Relaxed structures: Pm-3m YZn(110) on Pnma SrCO3(001)

5 cells of YZn(110) on 3 of SrCO3(001), with [1-10] along [010]; the film is strained by +1.7% and −0.1% in the plane and −0.4% along its normal. The learned potential PET-MAD placed the film on the substrate, for up to three pairs of terminations. DFT then relaxed up to 6 Å on each side of the interface, with the rest of the substrate held and the rest of the film rigid, and the same atoms of each slab alone.

The interface (30 C, 90 O, 30 Sr, 25 Y and 25 Zn atoms), relaxed in r2SCAN+rVV10:
200
Lattice="5.1074 0 0 0 17.7426 0 0 0 44.8" pbc="T T F"
O 3.828 0.753 6.513
O 3.828 6.667 6.513
O 3.828 12.582 6.513
Sr 1.277 1.605 6.753
Sr 1.277 7.519 6.753
Sr 1.277 13.433 6.753
O 2.707 3.472 7.362
O 4.954 3.467 7.365
O 2.707 9.386 7.362
O 4.954 9.381 7.365
O 2.707 15.301 7.362
O 4.954 15.295 7.365
C 3.83 0.563 7.77
C 3.83 6.477 7.77
C 3.83 12.392 7.77
C 3.829 3.491 7.983
C 3.829 9.405 7.983
C 3.829 15.319 7.983
O 2.721 0.512 8.439
O 4.94 0.505 8.436
O 2.721 6.426 8.439
O 4.94 6.419 8.436
O 2.721 12.34 8.439
O 4.94 12.333 8.436
O 3.829 3.569 9.278
Sr 1.277 4.474 9.32
O 3.829 9.483 9.278
Sr 1.277 10.388 9.32
O 3.829 15.397 9.278
Sr 1.277 16.302 9.32
Sr 3.832 1.447 10.709
O 1.277 2.358 10.748
Sr 3.832 7.361 10.709
O 1.277 8.273 10.748
Sr 3.832 13.275 10.709
O 1.277 14.187 10.748
O 0.158 5.388 11.528
O 2.395 5.388 11.528
O 0.158 11.302 11.528
O 2.395 11.302 11.528
O 0.158 17.216 11.528
O 2.395 17.216 11.528
C 1.277 2.432 12.03
C 1.277 8.346 12.03
C 1.277 14.26 12.03
C 1.277 5.389 12.178
C 1.277 11.303 12.178
C 1.277 17.218 12.178
O 0.158 2.431 12.68
O 2.395 2.431 12.68
O 0.158 8.345 12.68
O 2.395 8.345 12.68
O 0.158 14.259 12.68
O 2.395 14.259 12.68
Sr 3.831 4.395 13.502
O 1.277 5.327 13.467
Sr 3.831 10.309 13.502
O 1.277 11.241 13.467
Sr 3.831 16.224 13.502
O 1.277 17.155 13.467
O 3.831 0.587 14.944
Sr 1.277 1.519 14.909
O 3.831 6.502 14.944
Sr 1.277 7.433 14.909
O 3.831 12.416 14.944
Sr 1.277 13.348 14.909
O 2.712 3.483 15.732
O 4.949 3.483 15.732
O 2.712 9.398 15.732
O 4.949 9.398 15.732
O 2.712 15.312 15.732
O 4.949 15.312 15.732
C 3.831 0.525 16.233
C 3.831 6.439 16.233
C 3.831 12.354 16.233
C 3.831 3.482 16.382
C 3.831 9.396 16.382
C 3.831 15.31 16.382
O 2.712 0.526 16.883
O 4.949 0.526 16.883
O 2.712 6.441 16.883
O 4.949 6.441 16.883
O 2.712 12.355 16.883
O 4.949 12.355 16.883
O 3.831 3.544 17.671
Sr 1.277 4.476 17.706
O 3.831 9.459 17.671
Sr 1.277 10.39 17.706
O 3.831 15.373 17.671
Sr 1.277 16.305 17.706
Sr 3.831 1.438 19.113
O 1.277 2.37 19.148
Sr 3.831 7.352 19.113
O 1.277 8.284 19.148
Sr 3.831 13.266 19.113
O 1.277 14.198 19.148
O 0.158 5.388 19.935
O 2.395 5.388 19.935
O 0.158 11.302 19.935
O 2.395 11.302 19.935
O 0.158 17.216 19.935
O 2.395 17.216 19.935
C 1.277 2.432 20.437
C 1.277 8.346 20.437
C 1.277 14.26 20.437
C 1.277 5.389 20.585
C 1.277 11.303 20.585
C 1.277 17.218 20.585
O 0.158 2.431 21.087
O 2.395 2.431 21.087
O 0.158 8.345 21.087
O 2.395 8.345 21.087
O 0.158 14.259 21.087
O 2.395 14.259 21.087
Sr 3.825 4.371 21.928
O 1.275 5.307 21.867
Sr 3.842 10.314 21.942
O 1.282 11.264 21.869
Sr 3.829 16.28 21.916
O 1.276 17.171 21.87
Sr 1.241 13.391 23.238
Sr 1.23 7.366 23.305
Sr 1.271 1.516 23.414
O 3.816 6.387 23.432
O 3.817 0.547 23.502
O 2.592 9.381 23.993
O 4.4 12.096 24.022
O 4.803 9.206 24.063
O 2.725 15.225 24.052
O 4.942 15.23 24.067
O 4.922 3.445 24.177
O 2.695 3.455 24.171
C 3.794 6.504 24.72
C 3.674 9.245 24.678
C 3.828 15.167 24.723
C 3.834 0.474 24.793
C 3.807 3.553 24.823
O 2.417 12.295 25.018
C 3.681 12.13 25.105
O 2.671 6.597 25.338
O 4.948 0.452 25.431
O 4.887 6.598 25.384
O 2.736 0.462 25.461
Sr 1.093 10.404 25.809
Sr 1.286 16.205 25.877
Sr 1.248 4.592 25.961
O 3.624 9.22 25.96
O 3.824 15.157 26.001
O 3.804 3.826 26.076
O 4.24 11.944 26.247
Y 3.775 7.574 27.667
Y 3.825 0.6 27.942
Y 3.84 14.809 28.38
Y 3.815 4.021 28.528
Y 3.825 11.218 28.464
Zn 1.258 2.224 28.557
Zn 1.319 13.041 28.621
Zn 1.218 5.994 28.696
Zn 1.16 9.234 28.674
Zn 1.275 16.593 28.773
Zn 3.901 9.158 30.604
Zn 3.894 6.069 30.677
Zn 3.859 2.152 30.785
Zn 3.853 16.618 30.767
Zn 3.841 12.987 30.861
Y 1.301 0.568 31.012
Y 1.295 4.082 31.009
Y 1.29 11.161 30.974
Y 1.291 14.724 31.04
Y 1.336 7.629 31.065
Y 3.851 0.537 33.458
Zn 1.297 2.311 33.458
Y 3.851 4.085 33.458
Zn 1.297 5.86 33.458
Y 3.851 7.634 33.458
Zn 1.297 9.408 33.458
Y 3.851 11.183 33.458
Zn 1.297 12.957 33.458
Y 3.851 14.731 33.458
Zn 1.297 16.505 33.458
Y 1.297 0.539 35.94
Y 1.297 4.087 35.94
Y 1.297 7.636 35.94
Y 1.297 11.184 35.94
Y 1.297 14.733 35.94
Zn 3.854 2.312 35.981
Zn 3.854 5.86 35.981
Zn 3.854 9.409 35.981
Zn 3.854 12.957 35.981
Zn 3.854 16.506 35.981
Y 3.853 0.533 38.413
Zn 1.296 2.309 38.388
Y 3.853 4.081 38.413
Zn 1.296 5.858 38.388
Y 3.853 7.63 38.413
Zn 1.296 9.406 38.388
Y 3.853 11.178 38.413
Zn 1.296 12.955 38.388
Y 3.853 14.727 38.413
Zn 1.296 16.503 38.388

The strained slab of Pm-3m YZn(110) alone (25 Y and 25 Zn atoms), relaxed in r2SCAN+rVV10:
50
Lattice="5.1074 0 0 0 17.7426 0 0 0 23.04" pbc="T T F"
Y 3.83 0.458 6.564
Zn 1.274 2.232 6.592
Y 3.83 4.007 6.564
Zn 1.274 5.781 6.592
Y 3.83 7.555 6.564
Zn 1.274 9.329 6.592
Y 3.83 11.104 6.564
Zn 1.274 12.878 6.592
Y 3.83 14.652 6.564
Zn 1.274 16.427 6.592
Y 1.274 0.457 9.039
Zn 3.832 2.234 8.997
Y 1.274 4.006 9.039
Zn 3.832 5.782 8.997
Y 1.274 7.554 9.039
Zn 3.832 9.331 8.997
Y 1.274 11.103 9.039
Zn 3.832 12.879 8.997
Y 1.274 14.651 9.039
Zn 3.832 16.428 8.997
Y 3.826 0.46 11.52
Zn 1.272 2.234 11.52
Y 3.826 4.008 11.52
Zn 1.272 5.783 11.52
Y 3.826 7.557 11.52
Zn 1.272 9.331 11.52
Y 3.826 11.105 11.52
Zn 1.272 12.88 11.52
Y 3.826 14.654 11.52
Zn 1.272 16.428 11.52
Y 1.273 0.462 14.003
Zn 3.83 2.234 14.043
Y 1.273 4.01 14.003
Zn 3.83 5.783 14.043
Y 1.273 7.559 14.003
Zn 3.83 9.331 14.043
Y 1.273 11.107 14.003
Zn 3.83 12.88 14.043
Y 1.273 14.656 14.003
Zn 3.83 16.428 14.043
Zn 1.272 2.232 16.45
Zn 1.272 5.781 16.45
Zn 1.272 9.329 16.45
Zn 1.272 12.877 16.45
Zn 1.272 16.426 16.45
Y 3.829 0.456 16.476
Y 3.829 4.004 16.476
Y 3.829 7.553 16.476
Y 3.829 11.101 16.476
Y 3.829 14.65 16.476
